Relaxed crystal structures

Ba2Hg6ZrTi7O24 (R3), relaxed in r2SCANh:
{"group": "R3", "cell": {"a": 11.084, "c": 13.584}, "sites": [["Ba", "3a", 0, 0, -0.001], ["Ba", "3a", 0, 0, 0.5044], ["Zr", "3a", 0, 0, 0.2508], ["Ti", "3a", 0, 0, 0.752], ["Ti", "9b", 0.3313, 0.1669, 0.4195], ["Ti", "9b", 0.6649, 0.8312, 0.5798], ["Hg", "9b", 0.3352, 0.1667, 0.1656], ["Hg", "9b", 0.6597, 0.831, 0.3357], ["O", "9b", 0.8284, 0.8962, 0.1581], ["O", "9b", 0.9444, 0.726, 0.0298], ["O", "9b", 0.0545, 0.2767, 0.9693], ["O", "9b", 0.1658, 0.1006, 0.8387], ["O", "9b", 0.8428, 0.8681, 0.6665], ["O", "9b", 0.9989, 0.7504, 0.5214], ["O", "9b", 0.0021, 0.2458, 0.4814], ["O", "9b", 0.1641, 0.1447, 0.3406]]}

Ag7HgZrTa7O24 (R3), relaxed in r2SCANh:
{"group": "R3", "cell": {"a": 11.039, "c": 13.862}, "sites": [["Hg", "3a", 0, 0, 0.0141], ["Ag", "3a", 0, 0, 0.5017], ["Zr", "3a", 0, 0, 0.2538], ["Ta", "3a", 0, 0, 0.7568], ["Ta", "9b", 0.3277, 0.1645, 0.4238], ["Ta", "9b", 0.6672, 0.8313, 0.5905], ["Ag", "9b", 0.3339, 0.1678, 0.1724], ["Ag", "9b", 0.6655, 0.8324, 0.336], ["O", "9b", 0.8321, 0.879, 0.1603], ["O", "9b", -0.0027, 0.7895, 0.0023], ["O", "9b", 0.0026, 0.2832, -0.0029], ["O", "9b", 0.1666, 0.0569, 0.8341], ["O", "9b", 0.8327, 0.9442, 0.6678], ["O", "9b", -0.0033, 0.7179, 0.5057], ["O", "9b", 0.0043, 0.2219, 0.4987], ["O", "9b", 0.1752, 0.126, 0.3358]]}

Ag7HgZrNb7O24 (R3), relaxed in r2SCANh:
{"group": "R3", "cell": {"a": 11.059, "c": 13.947}, "sites": [["Hg", "3a", 0, 0, 0.0187], ["Ag", "3a", 0, 0, 0.509], ["Zr", "3a", 0, 0, 0.2556], ["Nb", "3a", 0, 0, 0.7676], ["Nb", "9b", 0.3223, 0.1635, 0.4312], ["Nb", "9b", 0.6686, 0.8318, 0.6006], ["Ag", "9b", 0.3329, 0.1661, 0.1782], ["Ag", "9b", 0.6681, 0.8343, 0.3419], ["O", "9b", 0.8316, 0.8799, 0.1601], ["O", "9b", -0.0023, 0.7915, 0.0018], ["O", "9b", -0.0004, 0.2848, -0.0001], ["O", "9b", 0.1661, 0.0523, 0.8353], ["O", "9b", 0.8329, 0.9492, 0.6688], ["O", "9b", -0.0017, 0.7167, 0.5053], ["O", "9b", 0.0032, 0.2187, 0.5012], ["O", "9b", 0.177, 0.1241, 0.3356]]}

Cd8ZrTi7O24 (R3), relaxed in r2SCANh:
{"group": "R3", "cell": {"a": 10.737, "c": 13.763}, "sites": [["Cd", "3a", 0, 0, 0.031], ["Cd", "3a", 0, 0, 0.5394], ["Zr", "3a", 0, 0, 0.2654], ["Ti", "3a", 0, 0, 0.7732], ["Ti", "9b", 0.3275, 0.1655, 0.439], ["Ti", "9b", 0.6666, 0.8326, 0.6077], ["Cd", "9b", 0.3387, 0.17, 0.2028], ["Cd", "9b", 0.6629, 0.8313, 0.3711], ["O", "9b", 0.8317, 0.8647, 0.167], ["O", "9b", -0.0022, 0.7955, 0.006], ["O", "9b", 0.002, 0.2984, 0.0027], ["O", "9b", 0.1678, 0.0412, 0.8389], ["O", "9b", 0.8345, 0.9603, 0.6734], ["O", "9b", -0.001, 0.7043, 0.5082], ["O", "9b", 0.0023, 0.2042, 0.5041], ["O", "9b", 0.1789, 0.1396, 0.3405]]}

Tl2Pb2ZrO5 (C2/m), relaxed in r2SCANh:
{"group": "C2/m", "cell": {"a": 12.753, "b": 4.121, "c": 9.273, "beta": 132.71}, "sites": [["Tl", "4i", 0.201, 0, 0.6054], ["Pb", "4i", 0.4015, 0, 0.1918], ["Zr", "2a", 0, 0, 0], ["O", "2b", 0, 0.5, 0], ["O", "4i", 0.1528, 0, 0.3066], ["O", "4i", 0.1597, 0, 0.981]]}

Tl4ZrTi2O8 (C2/m), relaxed in r2SCANh:
{"group": "C2/m", "cell": {"a": 10.883, "b": 5.997, "c": 8.935, "beta": 97.96}, "sites": [["Tl", "4i", 0.1427, 0, 0.6596], ["Tl", "4i", 0.4682, 0, 0.7188], ["Zr", "2a", 0, 0, 0], ["Ti", "4e", 0.25, 0.25, 0], ["O", "4i", 0.1838, 0, 0.1149], ["O", "4i", 0.3034, 0, 0.8834], ["O", "8j", 0.0865, 0.235, 0.8769]]}

Hg8ZrTi7O24 (R3), relaxed in r2SCANh:
{"group": "R3", "cell": {"a": 10.989, "c": 13.399}, "sites": [["Hg", "3a", 0, 0, 0.025], ["Hg", "3a", 0, 0, 0.5375], ["Zr", "3a", 0, 0, 0.2704], ["Ti", "3a", 0, 0, 0.784], ["Ti", "9b", 0.328, 0.1675, 0.4394], ["Ti", "9b", 0.6695, 0.8319, 0.6044], ["Hg", "9b", 0.3341, 0.1668, 0.1876], ["Hg", "9b", 0.6586, 0.8286, 0.3568], ["O", "9b", 0.8318, 0.893, 0.1712], ["O", "9b", 0.9474, 0.7256, 0.0518], ["O", "9b", 0.0503, 0.2795, 0.9888], ["O", "9b", 0.1631, 0.0996, 0.8644], ["O", "9b", 0.8436, 0.8705, 0.6867], ["O", "9b", 0.9969, 0.7489, 0.5421], ["O", "9b", 0.0032, 0.2366, 0.5019], ["O", "9b", 0.1643, 0.1465, 0.3576]]}

Ag6Hg2ZrTiNb6O24 (R3), relaxed in r2SCANh:
{"group": "R3", "cell": {"a": 11.02, "c": 13.93}, "sites": [["Hg", "3a", 0, 0, 0.0137], ["Hg", "3a", 0, 0, 0.5241], ["Zr", "3a", 0, 0, 0.2547], ["Ti", "3a", 0, 0, 0.7699], ["Nb", "9b", 0.3244, 0.1675, 0.4295], ["Nb", "9b", 0.6646, 0.8285, 0.5992], ["Ag", "9b", 0.3386, 0.1669, 0.1744], ["Ag", "9b", 0.6622, 0.8321, 0.3444], ["O", "9b", 0.8306, 0.8757, 0.1601], ["O", "9b", -0.0022, 0.7915, 0.004], ["O", "9b", 0.0024, 0.2866, -0.001], ["O", "9b", 0.1658, 0.0542, 0.8356], ["O", "9b", 0.8322, 0.9463, 0.6665], ["O", "9b", -0.0027, 0.7138, 0.5061], ["O", "9b", 0.0028, 0.2085, 0.5006], ["O", "9b", 0.1753, 0.1259, 0.3367]]}

Hg6Cd2ZrTi7O24 (R3), relaxed in r2SCANh:
{"group": "R3", "cell": {"a": 10.962, "c": 13.396}, "sites": [["Cd", "3a", 0, 0, 0.0274], ["Cd", "3a", 0, 0, 0.5438], ["Zr", "3a", 0, 0, 0.2705], ["Ti", "3a", 0, 0, 0.7848], ["Ti", "9b", 0.3277, 0.1675, 0.44], ["Ti", "9b", 0.669, 0.8308, 0.6046], ["Hg", "9b", 0.3338, 0.1667, 0.1877], ["Hg", "9b", 0.6587, 0.8289, 0.3569], ["O", "9b", 0.8333, 0.8937, 0.1698], ["O", "9b", 0.9473, 0.7273, 0.0515], ["O", "9b", 0.0498, 0.2775, 0.9887], ["O", "9b", 0.1625, 0.0998, 0.8651], ["O", "9b", 0.8451, 0.8712, 0.6852], ["O", "9b", 0.9968, 0.7513, 0.5421], ["O", "9b", 0.0034, 0.2361, 0.5019], ["O", "9b", 0.1643, 0.1462, 0.3577]]}
